Relaxed structures: amorphous Al43Si34B23 oxide

A learned potential made each cell by melting and quenching, and DFT then relaxed it at 0 K.

A cell of the glass, with its volume free (Al16B8O62Si13), relaxed in r2SCAN+rVV10:
99
Lattice="10.8555 0 0 0 10.8555 0 0 0 10.8555" pbc="T T T"
O 0.936 2.629 0.125
O 4.688 9.068 0.612
Si 3.384 7.894 0.694
O 5.454 0.951 0.816
O 10.672 4.899 0.76
O 3.335 3.862 0.975
O 2.822 0.686 1.135
O 7.055 8.736 1.065
O 0.391 10.693 1.055
Al 2.259 2.518 1.209
O 5.777 4.88 1.437
O 8.09 4.953 1.384
O 2.32 8.851 1.445
O 3.821 6.574 1.487
B 5.784 8.816 1.501
B 6.969 4.204 1.662
Si 4.206 5.001 1.668
Si 1.779 10.342 1.721
Si 9.58 5.266 1.869
O 7.066 2.969 2.148
Al 6.044 1.583 2.372
O 9.683 6.788 2.354
O 5.431 8.476 2.765
O 1.555 2.91 2.864
O 6.887 0.255 3.004
O 4.58 2.261 3.114
O 9.949 4.271 3.221
O 3.853 4.896 3.312
O 1.453 10.389 3.304
Al 10.724 2.639 3.442
O 10.152 1.047 3.48
B 6.316 7.86 3.626
O 9.628 9.463 3.583
Al 9.135 7.742 3.659
O 7.509 8.494 3.946
Al 2.433 4.02 3.95
Al 7.94 10.303 4.01
Si 10.834 10.53 3.989
O 6.121 6.626 4.079
B 3.924 1.872 4.208
O 3.754 0.634 4.622
O 1.331 5.317 4.589
Al 4.849 5.649 4.609
Al 10.408 4.88 4.92
O 9.325 6.503 4.933
O 3.318 2.957 5.062
O 0.038 3.068 5.157
O 1.543 7.91 5.336
O 8.112 0.267 5.516
O 0.191 10.271 5.545
O 3.601 6.276 5.575
O 5.493 4.393 5.688
Si 2.029 6.44 5.694
Al 3.993 0.29 6.294
Al 1.483 9.383 6.257
O 4.79 9.647 6.279
B 0.024 2.565 6.491
Si 8.798 6.102 6.503
Al 4.304 3.321 6.598
O 9.746 4.82 6.56
O 7.271 5.605 6.704
B 6.38 4.596 6.782
O 2.361 0.074 6.949
Si 8.749 0.596 6.934
O 10.076 1.541 6.857
O 4.891 1.686 6.94
O 6.764 8.586 6.899
O 1.481 5.827 7.087
B 5.395 8.764 7.099
O 0.917 3.111 7.339
O 9.056 7.416 7.38
O 8.89 10.022 7.728
O 6.084 3.748 7.787
O 3.267 4.029 7.754
Si 8.064 8.618 7.847
O 7.825 1.55 7.946
Si 1.721 4.423 7.909
O 1.681 8.79 7.92
O 4.707 8.086 8.047
Al 6.059 2.019 8.325
Al 1.744 10.501 8.569
Al 3.186 8.391 8.777
O 0.303 0.097 9.299
O 5.109 0.887 9.418
O 1.18 4.693 9.392
O 7.574 8.342 9.359
O 9.624 3.581 9.548
Al 8.538 2.248 9.609
O 3.085 10.071 9.618
O 6.817 2.318 10.051
O 2.943 7.39 10.126
Si 0.132 3.895 10.349
O 7.088 10.76 10.257
B 6.231 1.032 10.435
Si 7.775 9.368 10.59
Si 10.271 10.851 10.634
Al 4.165 0.048 10.757
O 9.305 1.242 10.762
O 9.364 9.498 10.782

A cell of the glass, with its volume free (Al17B9O65Si13), relaxed in r2SCAN+rVV10:
104
Lattice="11.2547 0 0 0 11.2547 0 0 0 11.2547" pbc="T T T"
O 5.693 1.041 0.085
Si 8.331 4.085 0.109
O 4.329 9.697 0.118
B 1.592 10.654 0.245
O 2.406 0.421 0.392
O 7.528 2.692 0.353
Al 10.948 8.737 0.763
B 8.725 10.468 0.85
O 9.25 9.194 0.899
O 0.512 10.262 0.892
Al 6.045 2.444 1.227
O 4.413 3.057 1.179
Si 3.65 4.453 1.234
O 9.054 4.482 1.509
O 0.027 7.379 1.721
O 8.698 0.098 1.805
O 2.15 4.532 1.822
O 4.554 5.616 1.867
Al 4.363 9.463 1.882
O 4.35 11.216 2.158
O 2.826 8.836 2.301
O 5.75 8.527 2.37
O 6.713 4.051 2.619
O 6.4 1.408 2.701
Si 8.365 3.895 2.877
B 1.546 4.524 3.062
Al 5.785 5.498 3.066
Al 8.127 0.939 3.15
Si 4.993 0.867 3.307
O 8.863 2.458 3.271
Si 0.051 6.958 3.252
O 0.582 5.418 3.421
O 7.134 6.817 3.378
B 6.509 8.137 3.384
O 4.263 2.195 3.859
O 9.816 7.159 3.937
Si 2.424 8.721 3.857
O 1.949 3.577 3.967
O 8.664 4.848 4.132
O 1.031 7.936 4.097
Si 8.493 6.408 4.43
O 3.616 7.753 4.454
O 6.719 8.796 4.541
O 7.857 11.152 4.469
O 4.953 5.779 4.585
O 2.501 10.119 4.615
O 5.197 11.063 4.577
Si 3.059 2.772 4.796
B 4.18 6.752 5.119
Si 6.67 10.325 5.087
O 2.463 1.325 5.296
Al 3.609 10.936 5.685
O 0.18 0.967 5.898
O 8.098 6.508 5.97
O 3.483 3.639 6.063
B 1.433 1.235 6.252
O 3.944 6.655 6.524
O 7.036 1.823 6.578
O 6.011 4.495 6.684
O 4.048 9.541 6.687
O 6.629 10.32 6.662
O 4.254 0.687 7.003
Al 4.263 4.896 6.95
Al 7.406 5.534 7.2
O 9.23 0.074 7.378
Si 6.449 3.037 7.412
Al 7.459 0.392 7.534
Al 3.336 8.158 7.456
Al 10.947 0.941 7.573
O 1.72 1.341 7.604
O 7.956 3.881 7.901
O 1.719 8.191 8.038
B 9.688 10.238 8.079
Al 4.86 10.559 8.089
O 10.359 2.456 8.166
Al 3.553 1.704 8.346
O 5.233 2.72 8.378
O 11.075 10.469 8.372
O 6.842 6.376 8.539
O 8.946 9.248 8.527
O 3.677 5.108 8.572
Si 9.024 2.942 8.844
O 4.245 8.81 8.93
O 6.398 11.097 8.889
O 8.02 1.688 9.125
Al 0.688 9.045 9.105
O 3.874 0.258 9.388
O 2.973 2.974 9.521
B 3.358 4.225 9.535
O 9.368 3.83 10.149
Si 6.802 6.539 10.124
Al 7.064 0.712 10.272
O 10.725 8.468 10.258
Si 3.417 8.857 10.312
Al 8.875 8.912 10.259
O 1.949 9.654 10.325
O 5.239 6.688 10.553
O 7.641 7.784 10.596
B 3.967 6.366 10.683
O 3.015 7.334 10.763
O 8.217 10.686 10.815
O 3.508 4.983 10.859
O 7.262 5.198 10.92
Al 4.083 0.327 11.143

A cell of the glass, with its volume free (Al15B9O60Si12), relaxed in r2SCAN+rVV10:
96
Lattice="10.8257 0 0 0 10.8257 0 0 0 10.8257" pbc="T T T"
O 10.766 8.036 0.324
O 3.694 3.274 0.377
O 1.701 4.528 0.358
O 10.079 4.938 0.379
O 4.845 9.503 0.616
Al 5.552 3.226 0.717
B 3.008 4.445 0.7
B 4.144 10.608 0.81
O 6.034 4.9 0.95
Si 0.515 4.98 1.396
O 3.537 5.449 1.429
Al 6.002 8.574 1.46
O 7.951 8.702 1.569
Si 0.514 7.975 1.809
Si 5.068 5.645 1.954
O 1.833 8.87 2.015
O 3.496 0.026 2.058
O 0.773 6.401 2.108
O 5.249 7.193 2.336
O 5.57 2.61 2.387
O 0.438 3.907 2.561
O 10.267 8.652 2.824
Si 8.716 8.238 3.001
Si 2.724 9.795 2.969
O 5.905 9.419 3.07
B 0.144 2.8 3.263
O 1.105 1.846 3.436
O 5.14 4.792 3.389
O 8.571 6.675 3.365
B 5.489 3.349 3.487
O 9.712 2.644 3.755
O 7.986 0.631 3.998
Al 5.115 8.189 4.138
O 3.413 8.796 4.084
O 1.978 10.643 4.217
Al 6.807 10.235 4.347
O 8.048 8.826 4.403
B 1.643 1.182 4.482
Si 8.938 1.634 4.747
O 5.717 3.192 4.817
O 6.064 6.875 4.824
Al 7.844 6.849 4.974
Al 5.705 5.126 5.127
O 5.588 0.672 5.163
O 7.534 5.017 5.359
O 5.566 9.29 5.574
O 9.979 0.905 5.735
O 1.915 1.709 5.682
O 8.008 2.652 5.686
Al 2.403 9.448 5.74
B 4.943 10.475 5.83
B 8.366 4.039 5.857
Al 6.162 2.033 6.28
O 9.523 4.348 6.441
O 0.761 9.781 6.366
O 3.677 10.648 6.425
O 4.686 5.157 6.464
O 0.907 6.289 6.503
O 8.848 7.124 6.518
O 2.888 8.012 6.531
Al 10.147 5.887 6.936
Si 10.438 10.722 6.903
Al 3.059 1.485 6.959
O 4.5 2.391 7.06
O 6.677 0.609 7.379
Si 1.936 7.121 7.448
O 8.935 10.05 7.458
O 6.618 3.378 7.68
Al 4.908 4.01 7.68
Al 8.279 8.284 7.729
O 0.059 0.717 8.23
O 6.639 8.031 8.183
Si 7.843 0.293 8.42
O 2.754 6.094 8.421
O 1.061 8.04 8.478
O 2.328 1.962 8.554
O 8.463 1.757 8.762
O 10.288 5.847 8.783
B 4.018 6.031 8.928
Si 0.715 1.88 9.119
Si 7.412 2.978 9.063
O 10.782 3.301 9.054
O 4.544 4.783 9.174
O 4.701 7.165 9.282
B 5.953 7.682 9.313
O 9.067 8.076 9.287
O 8.324 4.252 9.452
Al 10.694 7.496 9.53
Si 9.889 4.508 9.65
O 7.722 10.299 9.783
O 6.4 2.554 10.222
Al 2.852 1.886 10.395
O 1.142 1.585 10.644
O 6.569 7.872 10.575
Al 8.095 8.795 10.569
O 4.014 0.702 10.658

A cell of the glass, with its volume free (Al16B8O62Si13), relaxed in r2SCAN+rVV10:
99
Lattice="10.6408 0 0 0 10.6408 0 0 0 10.6408" pbc="T T T"
O 2.415 5.541 0.091
Al 2.613 9.28 0.078
Al 10.138 0.871 0.281
O 8.679 4.421 0.385
O 0.982 8.466 0.37
Al 3.802 6.297 0.816
Al 6.982 1.718 0.855
O 8.96 2.089 0.876
O 5.218 1.793 1.027
Al 3.947 3.008 0.996
O 0.96 0.747 1.182
O 9.419 9.84 1.215
B 8.62 3.411 1.392
O 4.714 4.652 1.351
O 3.497 9.92 1.391
O 7.111 0.243 1.75
O 10.091 6.63 1.829
Al 0.932 7.558 1.922
O 7.271 3.216 1.954
Al 4.44 0.537 2.079
O 2.681 7.06 2.056
O 3.141 1.954 2.218
O 7.415 5.88 2.329
O 4.925 7.252 2.253
Al 6.164 4.517 2.417
Si 8.26 9.969 2.391
Si 1.691 1.247 2.502
O 9.484 4.121 2.518
O 7.724 8.491 2.64
Si 9.047 5.793 2.674
B 3.698 7.713 2.763
Al 6.542 7.379 2.997
O 0.765 2.416 3.13
O 0.876 8.452 3.381
O 1.98 0.166 3.649
O 4.973 0.155 3.635
Si 10.205 3.184 3.763
O 3.5 8.495 3.808
O 8.85 10.558 3.795
O 5.607 4.738 4.04
Si 2.052 9.259 4.12
O 8.931 2.417 4.285
O 9.117 6.04 4.289
O 6.407 6.918 4.684
O 0.168 4.228 4.848
Si 8.418 1.003 4.947
B 5.676 5.741 4.924
Si 5.514 0.108 5.133
O 6.83 1.081 5.136
Si 9.757 5.235 5.542
O 5.91 9.285 5.649
O 2.02 9.204 5.693
O 4.419 0.806 6.133
O 5.048 5.938 6.131
O 3.875 3.457 6.153
O 9.129 0.934 6.365
O 8.687 4.399 6.385
O 2.125 5.867 6.38
Al 6.008 7.729 6.423
O 10.393 6.311 6.626
Al 3.64 5.056 6.78
O 9.838 9.03 6.844
Si 3.983 2.1 6.973
B 1.225 6.601 6.98
Al 0.968 9.204 6.979
O 7.598 7.231 7.294
B 8.604 3.498 7.405
O 7.412 2.846 7.536
Al 9.331 7.554 7.493
O 0.672 0.163 7.597
O 2.555 1.879 7.714
Al 9.336 10.523 7.729
O 1.219 7.659 7.82
O 5.007 7.891 7.874
O 7.638 9.988 8.181
O 5.019 2.194 8.26
O 9.618 3.14 8.26
O 3.599 4.952 8.498
Si 1.663 0.928 8.628
Si 6.493 2.388 8.752
B 0.202 3.166 8.85
O 1.01 4.239 8.874
O 7.821 5.167 8.968
Al 7.542 6.849 9.059
B 6.771 10.368 9.104
O 9.161 7.654 9.329
Si 5.146 8.189 9.42
O 2.405 10.429 9.447
O 0.577 1.937 9.469
O 9.817 10.397 9.539
O 6.972 1.061 9.644
Si 2.521 4.447 9.564
O 5.693 9.729 9.641
B 7.788 4.355 10.012
O 6.795 3.355 10.059
O 6.252 7.21 10.125
O 2.962 3.059 10.258
O 3.793 7.883 10.319
Al 9.953 8.853 10.428

A cell of the glass, with its volume free (Al17B9O65Si13), relaxed in r2SCAN+rVV10:
104
Lattice="11.1923 0 0 0 11.1923 0 0 0 11.1923" pbc="T T T"
Al 10.831 6.029 0.093
O 1.244 5.441 0.223
Al 9.615 0.413 0.309
O 2.832 3.619 0.255
Si 6.856 2.045 0.4
O 9.632 4.619 0.548
Al 8.608 8.469 0.587
B 3.857 9.885 0.778
Al 1.151 10.1 0.834
O 0.102 0.338 1.04
O 10.031 7.359 1.032
O 7.447 3.372 1.105
O 8.898 10.186 1.14
O 2.778 10.414 1.346
B 3.527 3.504 1.444
O 6.184 1.138 1.546
O 9.693 2.136 1.481
O 7.193 8.067 1.503
O 5.038 9.662 1.46
O 4.101 2.268 1.635
Si 8.946 3.601 1.682
O 0.602 8.974 2.013
B 4.985 1.438 2.245
O 3.656 4.531 2.292
Si 6.079 8.829 2.342
Al 10.867 1.248 2.438
Si 10.674 7.972 2.479
Al 8.752 10.147 2.944
O 9.034 4.118 3.173
O 0.031 6.701 3.3
O 5.19 7.912 3.348
O 9.448 8.616 3.295
O 6.945 10.007 3.298
O 4.792 0.836 3.424
O 9.813 0.253 3.471
O 0.606 1.829 3.731
Al 3.303 4.844 3.93
Al 5.865 11.049 4.326
O 2.351 6.187 4.375
Si 0.998 6.92 4.597
O 2.672 3.384 4.665
O 4.812 5.578 4.717
O 1.218 8.54 4.73
Al 9.612 3.97 4.822
O 0.136 4.149 4.819
Si 5.242 7.183 4.796
Si 1.163 2.931 4.881
Al 10.627 0.814 5.056
O 5.881 3.221 5.053
O 6.834 1.035 5.285
O 9.374 2.261 5.347
O 6.744 7.27 5.308
B 1.478 9.635 5.429
O 0.75 10.791 5.449
O 5.081 10.186 5.547
B 5.999 2.094 5.724
O 9.127 5.462 5.845
O 0.123 6.59 5.931
O 4.213 7.799 5.906
O 9.391 10.933 5.994
O 0.751 1.92 6.128
Al 5.29 4.516 6.074
B 9.989 6.563 6.059
Al 8.341 1.137 6.256
O 2.544 9.827 6.304
Si 4.108 9.323 6.44
Al 7.667 6.549 6.549
O 9.216 7.647 6.462
Al 1.665 0.541 6.836
O 3.241 1.225 6.872
O 5.466 1.983 6.99
O 6.644 5.098 7.023
Al 9.388 9.42 6.964
O 3.901 4.351 7.127
B 4.193 1.884 7.436
O 7.862 9.537 7.759
O 8.052 1.55 7.853
O 10.73 9.438 8.013
O 4.354 9.472 8.016
O 7.147 7.093 8.303
O 1.141 0.241 8.433
Si 3.814 4.296 8.728
O 4.086 2.501 8.814
Al 6.581 5.438 8.785
Si 7.486 8.585 8.982
Si 0.12 10.42 9.139
Al 8.975 1.59 9.24
O 2.412 4.671 9.429
O 5.023 5.079 9.405
O 4.992 0.411 9.478
Si 4.84 9.97 9.457
O 9.854 3.033 9.585
B 4.968 1.739 9.666
O 7.786 4.656 9.693
O 10.237 5.766 9.67
O 10.04 0.216 9.755
O 6.225 9.223 9.774
Si 9.334 4.481 9.99
O 8.611 8.357 10.089
O 0.688 9.65 10.42
O 5.761 2.459 10.467
O 3.809 9.584 10.613
O 8.071 1.241 10.82
B 2.134 4.622 10.808

A cell of the glass, with its volume free (Al17B9O65Si13), relaxed in r2SCAN+rVV10:
104
Lattice="10.8343 0 0 0 10.8343 0 0 0 10.8343" pbc="T T T"
Al 2.531 3.78 0.049
O 10.744 10.227 0.146
O 7.474 6.812 0.312
O 3.608 7.871 0.259
O 8.77 2.934 0.716
O 0.802 4.229 0.8
O 6.886 0.762 0.926
Al 10.512 2.885 1.119
Si 0.312 5.809 1.112
Al 9.534 9.564 1.148
O 3.327 2.89 1.226
O 5.705 4.981 1.302
O 5.542 9.552 1.25
O 9.573 5.734 1.488
Al 8.086 1.671 1.783
Al 4.307 8.372 1.752
O 9.177 0.181 2.091
Al 8.405 6.963 2.081
O 10.104 8.217 2.181
B 3.547 2.125 2.283
Al 5.83 0.172 2.381
O 4.494 1.212 2.425
O 1.028 6.322 2.501
O 10.079 2.342 2.76
O 3.339 9.457 2.75
Al 5.542 5.494 2.935
O 7.771 8.435 2.898
O 0.942 0.275 2.999
O 4.807 7.124 2.979
O 7.395 5.905 3.117
Si 10.254 0.795 3.204
O 7.041 1.518 3.258
O 2.67 2.294 3.393
Si 0.175 7.422 3.357
O 6.702 3.881 3.686
B 7.751 4.753 3.761
O 5.972 10.077 3.878
Si 1.945 1.035 4.05
B 3.425 9.563 4.044
O 1.143 8.232 4.319
Si 7.049 8.956 4.251
O 9.913 6.77 4.395
Si 6.523 2.449 4.499
O 8.822 4.504 4.514
O 9.623 0.328 4.577
O 4.702 5.2 4.554
O 2.969 10.738 4.781
Al 4.687 7.022 4.963
O 3.719 8.585 4.986
O 6.367 7.756 5.128
O 0.972 1.57 5.182
O 5.064 2.553 5.155
Si 9.324 5.714 5.504
O 8.003 9.488 5.524
O 7.612 2.268 5.704
Al 4.14 3.932 5.701
Al 2.141 7.866 5.668
Si 9.295 10.362 5.915
O 2.986 6.419 6.074
O 8.144 6.283 6.394
O 10.399 5.012 6.481
O 2.696 3.055 6.611
O 10.425 9.588 6.663
Al 3.177 10.313 6.653
B 7.58 1.423 6.768
Al 1.351 1.889 6.799
O 5.125 6.824 6.836
Al 6.827 7.282 6.903
O 8.874 0.767 7.019
O 2.106 8.972 6.95
O 4.761 10.379 7.198
B 3.862 6.349 7.315
O 6.494 1.076 7.419
O 4.082 4.766 7.417
O 1.944 0.443 7.534
O 10.725 2.558 7.596
Si 10.69 4.257 7.885
Al 0.798 9.788 7.915
B 5.736 0.039 7.987
Si 2.793 3.94 8.05
O 1.384 4.728 8.153
B 9.668 1.435 8.25
O 3.297 6.87 8.481
O 7.275 7.869 8.519
O 10.518 0.412 8.86
O 8.692 2.036 8.955
O 9.754 4.487 9.14
O 0.798 8.547 9.12
O 5.999 10.442 9.221
O 2.864 3.002 9.322
O 9.611 7.456 9.687
B 0.152 7.634 9.819
Al 8.495 3.495 9.859
O 7.067 4.412 9.9
O 5.33 6.332 9.856
Si 8.086 7.803 9.884
Si 3.736 6.672 10.043
B 10.814 0.531 10.283
O 3.038 5.366 10.634
O 0.737 6.787 10.739
O 0.288 1.744 10.798
Si 6.341 5.515 10.776
O 8.108 9.222 10.814
Al 6.533 10.198 10.794
